Relaxed surfaces of RuAl2Re4Mo7 (P4/mmm)

Miller indices refer to the conventional cell with roughly a = 3.1 Å, c = 21.8 Å. A slab's termination, or an adsorbate's site, needn't be the most stable one. Unless it was free, the lattice is the bulk crystal's, which may come from another functional.

A (001) slab (2 Al, 7 Mo, 4 Re and 1 Ru atoms), relaxed in r2SCAN with the first 8 atoms held:
14
Lattice="3.1129 0 0 0 3.1129 0 0 0 34.5727" pbc="T T F"
Re 0 0 11.694
Mo 1.556 1.556 13.091
Re 0 0 14.777
Mo 1.556 1.556 16.303
Mo 0 0 17.916
Mo 1.556 1.556 19.488
Mo 0 0 21.06
Mo 1.556 1.556 22.673
Al 1.556 1.556 7.43
Ru 0 0 8.622
Al 1.556 1.556 10.101
Re 0 0 24.202
Mo 1.556 1.556 25.897
Re 0 0 27.169

A (110) slab (10 Al, 35 Mo, 20 Re and 5 Ru atoms), relaxed in r2SCAN:
70
Lattice="4.4023 0 0 0 21.634 0 0 0 23.3846" pbc="T T F"
Al 2.201 1.391 7.269
Mo 2.201 4.334 7.287
Mo 2.201 7.546 7.297
Mo 0 9.23 7.303
Mo 2.201 10.817 7.312
Mo 0 12.404 7.303
Mo 2.201 14.088 7.297
Mo 2.201 17.3 7.287
Al 2.201 20.244 7.269
Ru 0 0 7.445
Re 0 2.969 7.442
Re 0 18.665 7.442
Re 0 6.106 7.459
Re 0 15.528 7.459
Mo 2.201 9.245 9.424
Mo 0 10.817 9.449
Mo 2.201 12.389 9.424
Ru 2.201 0 9.53
Re 2.201 3.036 9.525
Mo 0 4.425 9.451
Re 2.201 6.109 9.456
Mo 0 7.646 9.456
Mo 0 13.988 9.456
Re 2.201 15.525 9.456
Mo 0 17.209 9.451
Re 2.201 18.598 9.525
Al 0 1.379 9.577
Al 0 20.255 9.577
Ru 0 0 11.692
Al 2.201 1.383 11.692
Re 0 3.046 11.692
Mo 2.201 4.455 11.692
Re 0 6.136 11.692
Mo 2.201 7.644 11.692
Mo 0 9.255 11.692
Mo 2.201 10.817 11.692
Mo 0 12.379 11.692
Mo 2.201 13.99 11.692
Re 0 15.498 11.692
Mo 2.201 17.179 11.692
Re 0 18.588 11.692
Al 2.201 20.251 11.692
Al 0 1.379 13.808
Al 0 20.255 13.808
Ru 2.201 0 13.854
Re 2.201 3.036 13.859
Mo 0 4.425 13.934
Re 2.201 6.109 13.929
Mo 0 7.646 13.928
Mo 0 10.817 13.936
Mo 0 13.988 13.928
Re 2.201 15.525 13.929
Mo 0 17.209 13.934
Re 2.201 18.598 13.859
Mo 2.201 9.245 13.961
Mo 2.201 12.389 13.961
Ru 0 0 15.94
Re 0 2.969 15.943
Re 0 6.106 15.925
Re 0 15.528 15.925
Re 0 18.665 15.943
Al 2.201 1.391 16.116
Mo 2.201 4.334 16.097
Mo 2.201 7.546 16.088
Mo 0 9.23 16.082
Mo 2.201 10.817 16.073
Mo 0 12.404 16.082
Mo 2.201 14.088 16.088
Mo 2.201 17.3 16.097
Al 2.201 20.244 16.116

A (107) slab (10 Al, 35 Mo, 20 Re and 5 Ru atoms), relaxed in r2SCAN:
70
Lattice="3.1129 0 0 0 30.7058 0 0 0 23.659" pbc="T T F"
Mo 1.556 2.019 7.428
Mo 1.556 6.416 7.445
Mo 0 8.689 7.408
Mo 1.556 10.952 7.419
Mo 0 13.192 7.392
Mo 1.556 15.493 7.388
Re 0 17.6 7.531
Mo 1.556 19.97 7.47
Re 0 21.946 7.543
Al 1.556 28.368 7.489
Re 0 4.221 7.614
Re 0 30.636 7.611
Al 1.556 24.191 7.721
Ru 0 26.332 7.736
Mo 1.556 8.718 9.538
Mo 0 10.948 9.513
Mo 1.556 13.223 9.516
Re 0 15.376 9.521
Re 0 2.009 9.64
Mo 0 6.5 9.588
Mo 1.556 17.729 9.608
Re 0 19.824 9.584
Mo 1.556 30.425 9.64
Mo 1.556 4.225 9.659
Al 1.556 26.109 9.718
Al 1.556 22.025 9.76
Ru 0 24.081 9.803
Re 0 28.33 9.759
Re 0 13.182 11.744
Re 0 17.572 11.73
Mo 1.556 6.517 11.829
Mo 0 8.747 11.779
Mo 1.556 11.011 11.769
Mo 1.556 15.485 11.788
Al 1.556 19.818 11.827
Ru 0 21.87 11.829
Al 1.556 23.921 11.832
Mo 1.556 2.023 11.89
Mo 0 4.287 11.88
Re 0 26.167 11.929
Mo 1.556 28.254 11.871
Re 0 30.557 11.915
Re 0 15.409 13.9
Al 1.556 17.63 13.941
Ru 0 19.658 13.856
Al 1.556 21.714 13.899
Mo 1.556 8.809 14
Re 0 11.025 14.019
Mo 1.556 13.314 14.019
Mo 0 2.086 14.146
Mo 1.556 4.315 14.121
Mo 0 6.533 14.071
Re 0 23.915 14.075
Mo 1.556 26.01 14.051
Re 0 28.363 14.138
Mo 1.556 30.516 14.143
Ru 0 17.407 15.923
Al 1.556 19.548 15.938
Re 0 8.812 16.045
Re 0 13.104 16.047
Re 0 21.793 16.116
Re 0 26.139 16.128
Mo 1.556 2.081 16.24
Mo 1.556 6.618 16.214
Mo 1.556 11.014 16.231
Al 1.556 15.371 16.17
Mo 1.556 23.769 16.189
Mo 0 4.344 16.251
Mo 1.556 28.246 16.271
Mo 0 30.547 16.267

A (111) slab (10 Al, 35 Mo, 20 Re and 5 Ru atoms), relaxed in r2SCAN with the first 26 atoms held:
70
Lattice="4.4023 0 0 2.2011 21.7457 0 0 0 25.366" pbc="T T F"
Ru 2.201 21.3 10.734
Al 2.201 0.929 10.874
Re 4.402 2.561 11.04
Mo 2.201 3.952 11.181
Re 4.402 5.629 11.352
Mo 2.201 7.147 11.506
Mo 4.402 8.752 11.67
Mo 2.201 10.316 11.829
Mo 4.402 11.88 11.988
Mo 2.201 13.484 12.151
Re 4.402 15.003 12.306
Mo 2.201 16.68 12.476
Re 4.402 18.07 12.618
Al 2.201 19.703 12.784
Ru 4.402 21.077 12.924
Al 4.402 0.706 13.064
Re 2.201 2.339 13.23
Mo 4.402 3.729 13.371
Re 2.201 5.406 13.542
Mo 4.402 6.924 13.696
Mo 2.201 8.529 13.86
Mo 4.402 10.093 14.019
Mo 2.201 11.657 14.178
Mo 4.402 13.262 14.341
Re 2.201 14.78 14.496
Mo 4.402 16.457 14.666
Mo 4.402 9.386 7.431
Mo 2.201 10.886 7.521
Mo 4.402 12.447 7.665
Mo 2.201 14.069 7.769
Re 4.402 15.456 8.095
Mo 2.201 17.226 8.098
Re 4.402 18.578 8.389
Al 2.201 20.156 8.358
Al 4.402 1.192 8.622
Ru 4.402 21.504 8.645
Re 2.201 2.761 8.989
Mo 4.402 4.132 8.995
Mo 4.402 7.35 9.281
Mo 2.201 8.935 9.348
Re 2.201 5.863 9.371
Mo 4.402 10.542 9.602
Mo 2.201 12.127 9.732
Mo 4.402 13.74 9.94
Re 2.201 15.261 10.081
Mo 4.402 16.942 10.249
Re 2.201 18.305 10.453
Al 4.402 19.942 10.66
Re 2.201 17.841 14.774
Al 4.402 19.483 14.886
Ru 2.201 20.839 15.08
Al 2.201 0.455 15.168
Re 4.402 2.075 15.386
Mo 2.201 3.446 15.569
Re 4.402 5.137 15.739
Mo 2.201 6.733 15.941
Mo 4.402 8.235 16.097
Mo 2.201 9.85 16.137
Mo 4.402 11.396 16.289
Mo 2.201 13.119 16.482
Re 4.402 14.568 16.498
Re 4.402 17.673 16.845
Mo 2.201 16.304 16.851
Al 2.201 19.217 17.198
Ru 4.402 20.608 17.151
Al 4.402 0.215 17.492
Re 2.201 1.792 17.454
Mo 4.402 3.09 17.74
Re 2.201 4.883 17.658
Mo 4.402 6.189 17.976
